Relaxed structures from a DFT study of W on Hf's site in a stack of orthorhombic Hf0.5Zr0.5O2 between W(001) electrodes

They can include metastable forms and reference structures, such as a clean host or a free molecule. Learned potentials proposed many of the starting structures, and made any amorphous part.

A periodic cell (Hf29O120W79Zr30), relaxed in r2SCAN:
258
Lattice="11.3919 0 0 0.3881 11.6729 0 0.2704 -0.4301 26.0584" pbc="T T T"
W 10.233 6.872 0.032
W 10.88 2.346 0.08
W 3.971 3.259 0.088
W 8.304 4.176 0.051
W 9.488 11.397 0.053
W 8.695 1.954 1.424
W 10.565 4.646 1.441
W 9.826 9.113 1.43
W 2.818 9.991 1.441
W 7.256 10.909 1.428
W 11.282 0.135 1.455
W 4.247 1.061 1.545
W 1.722 2.853 1.465
W 6.162 3.742 1.46
W 3.605 5.491 1.506
W 8.001 6.451 1.457
W 1.011 7.359 1.466
W 5.45 8.272 1.494
W 6.498 1.492 3.049
W 2.084 0.591 3.099
W 10.916 2.408 3.092
W 3.928 3.295 3.126
W 8.355 4.2 3.097
W 1.357 5.075 3.065
W 5.804 5.992 3.072
W 10.195 6.887 3.09
W 3.224 7.759 3.071
W 7.638 8.672 3.097
W 0.646 9.561 3.113
W 5.036 10.464 3.052
W 9.475 11.351 3.086
W 7.26 10.919 4.542
W 11.301 0.142 4.606
W 4.297 1.044 4.607
W 8.711 1.944 4.567
W 1.735 2.832 4.604
W 6.143 3.736 4.606
W 10.546 4.658 4.626
W 3.579 5.533 4.638
W 1.002 7.322 4.615
W 5.435 8.222 4.618
W 9.841 9.117 4.633
W 2.846 10.013 4.604
W 7.987 6.442 4.651
W 6.535 1.529 6.185
W 10.915 2.413 6.193
W 8.325 4.174 6.218
W 1.334 5.025 6.216
W 5.758 5.959 6.217
W 3.209 7.74 6.207
W 5.034 10.457 6.164
W 9.473 11.341 6.187
W 2.093 0.586 6.28
W 3.925 3.314 6.255
W 10.212 6.915 6.269
W 7.643 8.684 6.299
W 0.707 9.575 6.271
W 7.202 10.997 7.483
W 4.341 1.138 7.615
W 11.158 0.14 7.682
W 8.908 1.979 7.685
W 1.676 2.823 7.667
W 6.151 3.756 7.733
W 1.068 7.244 7.67
W 5.372 8.128 7.668
W 2.996 9.941 7.735
W 10.365 4.747 7.813
W 3.54 5.502 7.843
W 7.947 6.289 7.824
W 10.04 9.229 7.811
O 9.883 1.034 9.32
W 5.831 5.748 9.322
O 2.112 6.22 9.325
O 6.962 11.181 9.38
O 4.355 1.107 9.616
O 0.919 2.459 9.623
O 5.919 7.904 9.586
O 11.082 4.757 9.679
O 9.569 9.774 9.716
O 3.116 10.373 9.662
Hf 2.327 0.743 9.807
O 6.045 3.703 9.765
Hf 7.597 9.285 9.879
Hf 6.316 1.505 10.212
Hf 10.225 2.9 10.324
Hf 1.749 4.317 10.295
Hf 8.864 6.24 10.535
Hf 0.943 7.506 10.54
Hf 4.282 8.906 10.518
Hf 10.935 11.13 10.527
O 1.031 -0.099 11.384
O 7.901 2.347 11.415
O 10.571 6.919 11.43
O 11.711 9.264 11.385
O 6.101 9.387 11.448
O 2.559 1.967 11.525
O 3.388 4.471 11.463
O 9.346 4.458 11.482
O 4.798 7.021 11.536
O 7.059 -0.084 11.575
O 2.616 8.203 11.565
O 8.346 8.163 11.55
O 7.286 5.896 11.746
O 10.346 1.352 11.806
O 0.408 3.543 11.891
O 1.388 5.935 11.86
O 5.24 1.457 12.074
O 3.915 10.455 12.07
O 9.823 10.654 12.248
Zr 0.895 1.654 12.722
Zr 3.342 6.199 12.697
Zr 6.466 7.606 12.674
Zr 2.031 9.966 12.716
Zr 5.776 11.104 12.748
Zr 8.468 0.738 12.759
Zr 4.042 2.934 12.765
Zr 7.572 4.012 12.768
O 5.632 4.192 12.783
Zr 10.996 5.21 12.849
Zr 10.079 8.704 12.757
O 1.015 -0.06 13.971
O 9.423 4.475 14.011
O 5.026 6.743 14.037
O 10.39 6.959 13.966
O 0.501 9.106 13.975
O 5.87 9.27 13.983
O 2.539 2.096 14.053
O 7.859 2.319 14.061
O 3.34 4.617 14.073
O 7.447 11.438 14.089
O 2.55 7.303 14.384
O 7.749 7.579 14.355
O 11.498 2.664 14.484
O 4.599 0.236 14.581
O 9.726 0.616 14.566
O 0.745 5.248 14.587
O 9.475 9.549 14.603
O 3.138 9.886 14.584
O 7.107 4.927 14.757
O 5.078 2.827 14.857
Hf 2.706 0.216 15.314
Hf 9.629 2.592 15.307
Hf 1.853 3.652 15.337
Hf 5.153 4.851 15.255
Hf 8.743 6.042 15.306
Hf 0.692 7.281 15.28
Hf 4.255 8.317 15.277
Hf 7.538 9.595 15.279
Hf 11.16 10.695 15.252
Hf 6.284 1.332 15.377
O 0.907 -0.266 16.544
O 10.311 6.763 16.477
O 5.784 9.07 16.533
O 2.466 1.9 16.567
O 7.837 2.104 16.595
O 9.398 4.275 16.556
O 3.355 4.43 16.591
O 4.91 6.575 16.581
O 11.824 8.929 16.603
O 7.303 11.232 16.572
O 10.296 1.665 17.045
O 3.122 8.324 17.039
O 8.22 8.615 16.997
O 10.042 10.683 16.988
O 0.716 3.645 17.088
O 1.347 6.326 17.056
O 3.721 10.977 17.1
O 5.213 1.313 17.178
O 5.802 4.03 17.189
O 7.685 6.034 17.161
Zr 8.607 0.526 17.816
Zr 10.994 5.195 17.756
Zr 6.516 7.542 17.849
Zr 10.072 8.682 17.803
Zr 0.787 1.579 17.86
Zr 4.102 2.88 17.864
Zr 7.694 3.984 17.86
Zr 3.221 6.309 17.855
Zr 2.036 9.855 17.879
Zr 5.609 10.976 17.853
O 10.411 6.962 18.965
O 7.049 -0.188 19.086
O 1.133 -0.073 19.13
O 2.573 2.147 19.115
O 9.53 4.44 19.125
O 3.509 4.638 19.123
O 5.933 9.308 19.117
O 7.967 2.303 19.174
O 5.074 6.829 19.233
O 0.565 9.143 19.334
O 9.461 9.76 19.447
O 9.79 0.595 19.492
O 0.838 5.245 19.549
O 4.67 0.275 19.648
O 11.519 2.584 19.601
O 7.831 7.66 19.566
O 3.335 9.829 19.607
O 5.244 2.886 19.734
O 7.078 4.939 19.7
O 2.651 7.289 19.654
Hf 0.674 7.203 20.225
Hf 7.602 9.663 20.242
Hf 1.799 3.627 20.346
Hf 8.839 6.078 20.307
Hf 2.812 0.06 20.43
Hf 6.431 1.324 20.413
Hf 9.637 2.559 20.401
Hf 5.142 4.979 20.364
Hf 11.137 10.75 20.533
Hf 4.345 8.338 20.581
O 10.411 6.692 21.434
O 2.535 1.816 21.644
O 7.566 11.178 21.595
O 9.471 4.308 21.728
O 3.276 4.437 21.663
O 6.184 8.925 21.717
O 1.473 11.198 21.693
O 7.94 2.197 21.774
O 10.297 1.024 21.868
O 4.865 6.512 21.869
O 10.448 9.551 21.921
O 0.585 3.427 22.047
O 5.784 3.91 22.044
O 7.697 6.262 22.029
O 1.32 6.455 22.001
O 5.282 1.187 22.125
O 4.102 10.806 22.106
O 3.131 8.28 22.264
Zr 4.164 2.773 22.539
Zr 0.78 1.344 22.747
Zr 7.611 4.295 22.716
Zr 11.189 5.303 22.768
Zr 3.067 6.287 23.014
Zr 6.03 10.948 22.964
Zr 6.426 7.407 23.325
Zr 8.883 1.204 23.494
Zr 2.858 9.889 23.594
Zr 10.219 8.911 23.874
O 6.963 0.614 24.034
O 1.527 5.05 24.002
O 8.062 8.451 23.975
O 0.94 9.198 24.023
O 1.93 0.29 24.105
O 6.605 5.426 24.135
O 10.384 6.627 24.114
O 5.196 9.363 24.109
O 9.78 10.974 24.103
O 10.85 1.867 24.211
O 8.494 3.233 24.206
O 3.817 3.27 24.339
W 6.469 0.766 25.919
W 1.752 4.993 25.911
W 5.166 10.18 25.921
W 2.448 0.064 26.027
W 6.007 5.792 25.959
W 3.646 7.088 25.989
W 7.84 8.229 26.034
W 0.95 9.166 26.042

A periodic cell (Hf29O120W79Zr30), relaxed in r2SCAN:
258
Lattice="11.3919 0 0 0.3881 11.6729 0 0.2704 -0.4301 26.0584" pbc="T T T"
W 10.163 6.908 0.032
W 10.82 2.375 0.091
W 3.914 3.268 0.09
W 8.242 4.169 0.066
W 9.426 11.406 0.064
W 8.625 1.969 1.444
W 10.496 4.665 1.435
W 7.932 6.462 1.448
W 9.755 9.129 1.438
W 2.748 10.008 1.437
W 7.189 10.928 1.442
W 11.208 0.161 1.459
W 1.652 2.873 1.469
W 6.092 3.754 1.488
W 3.541 5.514 1.504
W 0.941 7.371 1.461
W 5.377 8.285 1.497
W 4.179 1.083 1.556
W 4.961 10.481 3.041
W 2.006 0.618 3.099
W 6.427 1.512 3.064
W 10.838 2.427 3.115
W 3.864 3.317 3.14
W 8.278 4.212 3.121
W 1.297 5.094 3.069
W 5.734 6.009 3.052
W 10.126 6.899 3.095
W 3.152 7.78 3.062
W 7.562 8.687 3.081
W 0.568 9.583 3.101
W 9.391 11.367 3.102
W 11.205 0.176 4.611
W 4.205 1.066 4.601
W 8.622 1.954 4.607
W 1.662 2.857 4.618
W 10.48 4.664 4.612
W 3.502 5.558 4.635
W 7.919 6.459 4.632
W 0.926 7.341 4.616
W 5.351 8.242 4.621
W 9.765 9.124 4.64
W 2.756 10.039 4.589
W 7.178 10.921 4.57
W 6.066 3.775 4.655
W 4.922 10.499 6.129
W 6.42 1.476 6.173
W 1.274 5.044 6.219
W 5.696 6.027 6.152
W 3.132 7.794 6.193
W 7.594 8.711 6.233
W 0.595 9.614 6.231
W 9.364 11.355 6.213
W 2.005 0.606 6.269
W 10.807 2.443 6.252
W 3.894 3.333 6.283
W 8.254 4.209 6.268
W 10.111 6.878 6.279
W 4.259 1.093 7.597
W 7.089 10.893 7.576
W 11.061 0.182 7.656
W 8.647 1.941 7.741
W 1.663 2.839 7.656
W 10.415 4.692 7.701
W 0.94 7.343 7.668
W 5.311 8.243 7.733
W 2.832 9.942 7.704
W 6.157 3.875 7.844
W 3.473 5.569 7.807
W 7.758 6.473 7.809
W 10.034 9.136 7.866
O 7.036 2.787 9.189
W 5.612 6.146 9.234
O 5.997 9.673 9.171
O 7.34 -0.074 9.344
O 9.914 1.005 9.298
O 2.06 6.269 9.28
O 4.444 1.018 9.607
O 3.096 10.335 9.635
O 1.013 2.483 9.654
O 11.015 4.843 9.728
Hf 2.398 0.722 9.819
O 9.696 9.667 9.786
Hf 10.405 2.811 10.234
Hf 1.742 4.397 10.234
Hf 9.12 5.888 10.277
Hf 7.71 9.681 10.308
Hf 6.352 1.313 10.423
Hf 4.367 8.938 10.405
Hf 0.95 7.541 10.535
Hf 11.02 11.137 10.531
O 5.011 6.803 11.15
O 1.089 -0.11 11.372
O 9.377 4.172 11.446
O 3.369 4.473 11.411
O 10.506 6.937 11.361
O 11.823 9.262 11.44
O 2.662 1.895 11.548
O 7.883 2.063 11.588
O 2.762 8.143 11.56
O 6.011 9.125 11.593
O 7.38 11.245 11.66
O 10.43 1.346 11.776
O 1.394 5.979 11.842
O 0.522 3.549 11.887
O 7.719 5.923 11.877
O 8.343 8.513 11.946
O 3.924 10.504 12.014
O 5.819 3.841 12.08
O 5.223 1.231 12.209
O 9.946 10.676 12.241
Zr 3.42 6.207 12.555
Zr 0.963 1.638 12.716
Zr 4.129 2.906 12.691
Zr 7.654 3.909 12.711
Zr 6.648 7.454 12.682
Zr 2.097 9.945 12.718
Zr 10.153 8.674 12.782
Zr 8.522 0.613 12.88
Zr 11.035 5.164 12.852
Zr 5.694 10.941 12.905
O 5.04 6.737 13.877
O 10.476 6.937 13.944
O 1.078 -0.084 13.966
O 9.505 4.453 14.036
O 3.495 4.608 13.976
O 0.589 9.097 14.027
O 2.614 2.078 14.069
O 7.974 2.304 14.126
O 5.932 9.211 14.099
O 7.483 11.437 14.159
O 2.612 7.272 14.356
O 11.553 2.634 14.464
O 7.051 4.94 14.543
O 0.837 5.22 14.533
O 7.763 7.541 14.495
O 9.808 0.587 14.577
O 9.526 9.536 14.62
O 3.236 9.879 14.554
O 4.65 0.192 14.709
O 5.239 2.867 14.657
Hf 4.303 8.284 15.249
Hf 2.731 0.206 15.342
Hf 9.701 2.567 15.331
Hf 1.9 3.625 15.308
Hf 5.169 4.854 15.287
Hf 8.752 5.98 15.298
Hf 0.759 7.256 15.264
Hf 7.599 9.557 15.333
Hf 11.225 10.652 15.275
Hf 6.331 1.34 15.388
O 10.332 6.71 16.444
O 4.924 6.568 16.534
O 2.488 1.886 16.585
O 7.867 2.062 16.637
O 9.375 4.235 16.568
O 3.387 4.394 16.552
O 11.857 8.893 16.624
O 5.8 9.05 16.592
O 7.339 11.209 16.619
O 1.335 11.377 16.552
O 0.709 3.625 17.025
O 1.37 6.287 17.04
O 3.135 8.311 17.009
O 10.078 10.663 16.991
O 10.325 1.622 17.066
O 5.825 3.981 17.122
O 7.652 5.985 17.108
O 8.25 8.592 17.051
O 3.734 10.957 17.133
O 5.219 1.323 17.155
Zr 11 5.167 17.744
Zr 8.627 0.482 17.847
Zr 3.23 6.314 17.843
Zr 10.11 8.671 17.817
Zr 0.808 1.559 17.872
Zr 4.109 2.856 17.889
Zr 7.701 3.942 17.883
Zr 6.547 7.53 17.865
Zr 2.067 9.828 17.906
Zr 5.632 10.964 17.858
O 10.417 6.939 18.95
O 7.048 -0.187 19.12
O 1.157 -0.082 19.132
O 2.572 2.156 19.133
O 9.529 4.434 19.125
O 3.526 4.64 19.099
O 7.983 2.289 19.206
O 5.076 6.828 19.22
O 5.945 9.311 19.15
O 0.556 9.13 19.358
O 9.452 9.768 19.426
O 9.801 0.581 19.523
O 0.847 5.228 19.523
O 4.659 0.288 19.64
O 11.513 2.584 19.582
O 2.647 7.289 19.616
O 7.835 7.647 19.584
O 3.339 9.816 19.631
O 5.269 2.888 19.702
O 7.066 4.942 19.68
Hf 0.679 7.179 20.213
Hf 8.838 6.061 20.316
Hf 7.614 9.659 20.271
Hf 2.815 0.054 20.447
Hf 6.429 1.319 20.434
Hf 9.648 2.546 20.425
Hf 1.783 3.622 20.36
Hf 5.135 4.975 20.361
Hf 4.36 8.33 20.592
Hf 11.116 10.725 20.568
O 10.412 6.69 21.422
O 7.543 11.177 21.618
O 2.518 1.81 21.663
O 9.449 4.311 21.732
O 3.271 4.42 21.652
O 6.165 8.914 21.732
O 1.454 11.185 21.704
O 7.928 2.196 21.793
O 10.28 1.021 21.889
O 4.846 6.503 21.859
O 10.357 9.559 21.929
O 0.549 3.416 22.034
O 5.769 3.887 22.03
O 7.679 6.25 22.032
O 1.319 6.418 21.979
O 5.252 1.185 22.125
O 4.084 10.799 22.117
O 3.109 8.269 22.257
Zr 4.143 2.772 22.568
Zr 7.587 4.29 22.724
Zr 0.76 1.336 22.761
Zr 11.165 5.309 22.776
Zr 3.05 6.278 23.026
Zr 6.003 10.954 22.986
Zr 6.4 7.397 23.327
Zr 8.858 1.211 23.512
Zr 2.823 9.873 23.593
Zr 10.164 8.919 23.922
O 6.925 0.64 24.045
O 1.492 5.049 23.999
O 8.016 8.456 23.978
O 0.896 9.21 24.02
O 1.904 0.281 24.106
O 6.547 5.41 24.127
O 10.344 6.627 24.101
O 5.156 9.371 24.121
O 9.734 10.988 24.113
O 10.827 1.879 24.219
O 8.47 3.244 24.218
O 3.777 3.339 24.346
W 6.396 0.786 25.915
W 1.709 5 25.912
W 5.939 5.807 25.945
W 5.114 10.205 25.921
W 2.406 0.071 26.031
W 3.589 7.104 25.978
W 7.784 8.233 26.027
W 0.879 9.183 26.038

A periodic cell (Hf29O120W79Zr30), relaxed in r2SCAN:
258
Lattice="11.3919 0 0 0.3881 11.6729 0 0.2704 -0.4301 26.0584" pbc="T T T"
W 10.2 6.928 0.032
W 10.853 2.403 0.086
W 3.945 3.304 0.087
W 8.277 4.223 0.056
W 9.454 11.44 0.059
W 8.657 2.01 1.434
W 10.537 4.705 1.437
W 9.792 9.168 1.426
W 2.78 10.042 1.444
W 7.217 10.962 1.425
W 11.242 0.196 1.465
W 1.686 2.905 1.469
W 6.128 3.799 1.476
W 3.578 5.548 1.507
W 7.973 6.506 1.458
W 0.981 7.41 1.465
W 5.416 8.319 1.503
W 4.209 1.114 1.551
W 6.461 1.557 3.049
W 4.988 10.517 3.047
W 2.036 0.642 3.1
W 10.871 2.464 3.103
W 3.903 3.354 3.128
W 8.32 4.262 3.109
W 1.334 5.133 3.07
W 5.776 6.053 3.077
W 10.171 6.948 3.097
W 3.192 7.818 3.074
W 7.602 8.732 3.089
W 0.61 9.621 3.118
W 9.43 11.416 3.095
W 7.203 10.972 4.532
W 11.241 0.205 4.628
W 4.239 1.095 4.596
W 8.664 2.019 4.588
W 1.685 2.886 4.603
W 6.115 3.827 4.639
W 10.513 4.721 4.616
W 3.557 5.599 4.636
W 7.969 6.52 4.648
W 0.986 7.395 4.629
W 5.399 8.285 4.632
W 9.816 9.185 4.616
W 2.792 10.065 4.608
W 6.442 1.564 6.146
W 10.851 2.492 6.221
W 3.901 3.363 6.23
W 1.321 5.078 6.202
W 5.765 6.069 6.228
W 3.196 7.82 6.217
W 4.975 10.522 6.164
W 9.4 11.433 6.191
W 2.041 0.626 6.276
W 8.323 4.271 6.253
W 10.217 6.982 6.276
W 7.631 8.775 6.267
W 0.622 9.647 6.301
W 7.129 11.027 7.495
W 4.281 1.194 7.612
W 11.013 0.371 7.701
W 8.558 2.082 7.745
W 1.663 2.822 7.651
W 1.17 7.204 7.685
W 9.868 9.242 7.746
W 2.901 10.018 7.713
W 6.138 3.851 7.798
W 10.475 4.842 7.772
W 3.553 5.47 7.805
W 7.981 6.532 7.823
W 5.404 8.231 7.79
O 7.189 2.755 9.189
O 4.871 4.695 9.229
O 9.799 1.009 9.328
O 2.157 6.168 9.356
W 5.921 6.397 9.405
O 7.064 11.115 9.417
O 4.413 1.122 9.604
O 0.904 2.371 9.6
O 11.176 4.691 9.642
O 9.602 9.8 9.664
O 3.083 10.368 9.668
Hf 2.366 0.745 9.814
Hf 7.591 9.139 9.863
Hf 10.268 2.863 10.286
Hf 1.776 4.226 10.316
Hf 6.377 1.226 10.364
Hf 4.284 8.908 10.429
Hf 0.956 7.428 10.546
Hf 8.737 6.261 10.601
Hf 10.952 11.111 10.55
O 4.892 6.911 11.291
O 6.06 9.321 11.346
O 1.067 -0.119 11.378
O 9.324 4.37 11.395
O 10.548 6.86 11.392
O 11.759 9.213 11.351
O 2.57 2.017 11.481
O 7.928 2.142 11.545
O 3.379 4.461 11.507
O 2.672 8.121 11.563
O 8.422 8.249 11.616
O 7.494 11.395 11.691
O 10.389 1.315 11.786
O 0.403 3.497 11.871
O 1.387 5.889 11.88
O 5.186 1.261 12.097
O 3.915 10.436 12.078
O 7.586 5.889 12.232
O 5.782 3.908 12.297
O 9.966 10.631 12.291
Zr 3.388 6.18 12.633
Zr 6.509 7.559 12.587
Zr 0.919 1.615 12.725
Zr 4.113 2.9 12.724
Zr 2.059 9.925 12.7
Zr 7.651 3.873 12.774
Zr 10.983 5.171 12.816
Zr 10.129 8.65 12.763
Zr 5.775 10.986 12.809
Zr 8.517 0.628 12.852
O 5.035 6.698 13.926
O 10.403 6.906 13.945
O 1.039 -0.113 13.96
O 2.581 2.043 14.039
O 9.489 4.397 14.031
O 3.446 4.579 14.041
O 0.55 9.041 13.975
O 5.893 9.201 13.968
O 7.931 2.249 14.134
O 7.466 11.395 14.161
O 2.583 7.244 14.384
O 7.736 7.563 14.444
O 11.54 2.595 14.484
O 0.786 5.197 14.546
O 4.631 0.178 14.647
O 9.782 0.567 14.612
O 9.505 9.505 14.605
O 3.168 9.845 14.584
O 5.18 2.827 14.729
O 7.073 4.835 14.726
Hf 4.273 8.268 15.244
Hf 2.724 0.179 15.315
Hf 9.676 2.551 15.341
Hf 1.88 3.611 15.308
Hf 5.157 4.831 15.313
Hf 8.712 5.986 15.265
Hf 0.71 7.221 15.26
Hf 7.562 9.533 15.294
Hf 11.203 10.628 15.256
Hf 6.309 1.301 15.393
O 10.301 6.712 16.445
O 5.786 9.042 16.529
O 1.313 11.372 16.544
O 2.48 1.871 16.567
O 7.847 2.062 16.636
O 9.382 4.233 16.569
O 3.361 4.386 16.582
O 4.908 6.555 16.554
O 11.842 8.882 16.596
O 7.322 11.196 16.615
O 0.708 3.614 17.046
O 1.346 6.288 17.046
O 3.134 8.297 17.028
O 8.225 8.6 17.038
O 10.071 10.651 16.992
O 10.304 1.629 17.089
O 7.663 5.996 17.137
O 3.722 10.952 17.121
O 5.208 1.305 17.166
O 5.792 3.99 17.194
Zr 10.983 5.162 17.735
Zr 8.613 0.475 17.834
Zr 3.214 6.294 17.847
Zr 6.528 7.523 17.846
Zr 10.088 8.657 17.797
Zr 0.799 1.552 17.858
Zr 4.094 2.845 17.889
Zr 7.697 3.946 17.867
Zr 2.053 9.822 17.881
Zr 5.618 10.957 17.851
O 10.402 6.931 18.947
O 7.04 -0.203 19.109
O 1.125 -0.097 19.131
O 2.564 2.123 19.129
O 9.523 4.42 19.125
O 3.5 4.621 19.118
O 5.927 9.293 19.122
O 7.962 2.283 19.198
O 5.069 6.808 19.218
O 0.554 9.118 19.334
O 9.454 9.743 19.438
O 9.774 0.571 19.529
O 0.833 5.222 19.53
O 4.661 0.272 19.645
O 11.514 2.566 19.599
O 2.646 7.276 19.633
O 7.817 7.641 19.576
O 3.327 9.816 19.624
O 5.237 2.875 19.741
O 7.072 4.923 19.705
Hf 0.669 7.174 20.204
Hf 7.6 9.652 20.248
Hf 8.833 6.062 20.302
Hf 2.804 0.056 20.43
Hf 6.426 1.312 20.426
Hf 9.634 2.546 20.408
Hf 1.786 3.617 20.35
Hf 5.132 4.966 20.36
Hf 11.133 10.727 20.532
Hf 4.351 8.321 20.572
O 10.408 6.69 21.42
O 7.548 11.17 21.605
O 2.526 1.815 21.653
O 9.459 4.31 21.731
O 3.267 4.432 21.661
O 6.162 8.92 21.72
O 1.46 11.195 21.701
O 7.928 2.202 21.791
O 10.286 1.038 21.888
O 4.854 6.508 21.858
O 10.413 9.559 21.929
O 0.574 3.434 22.048
O 7.695 6.265 22.034
O 1.317 6.442 21.984
O 5.271 1.194 22.134
O 5.768 3.909 22.05
O 4.09 10.821 22.114
O 3.123 8.282 22.259
Zr 4.149 2.777 22.557
Zr 0.766 1.352 22.749
Zr 7.595 4.301 22.715
Zr 11.174 5.316 22.77
Zr 3.057 6.29 23.012
Zr 6.016 10.961 22.974
Zr 6.419 7.413 23.316
Zr 8.875 1.23 23.505
Zr 2.844 9.898 23.58
Zr 10.196 8.931 23.884
O 6.951 0.635 24.042
O 1.506 5.074 24.007
O 8.036 8.482 23.973
O 0.92 9.225 24.027
O 1.915 0.303 24.106
O 6.581 5.435 24.136
O 10.371 6.654 24.103
O 5.164 9.39 24.12
O 9.762 10.999 24.112
O 10.844 1.898 24.218
O 8.479 3.26 24.217
O 3.795 3.34 24.343
W 6.429 0.815 25.913
W 1.735 5.036 25.916
W 5.127 10.227 25.922
W 2.429 0.101 26.025
W 5.983 5.84 25.952
W 3.626 7.134 25.986
W 7.806 8.268 26.031
W 0.912 9.217 26.045
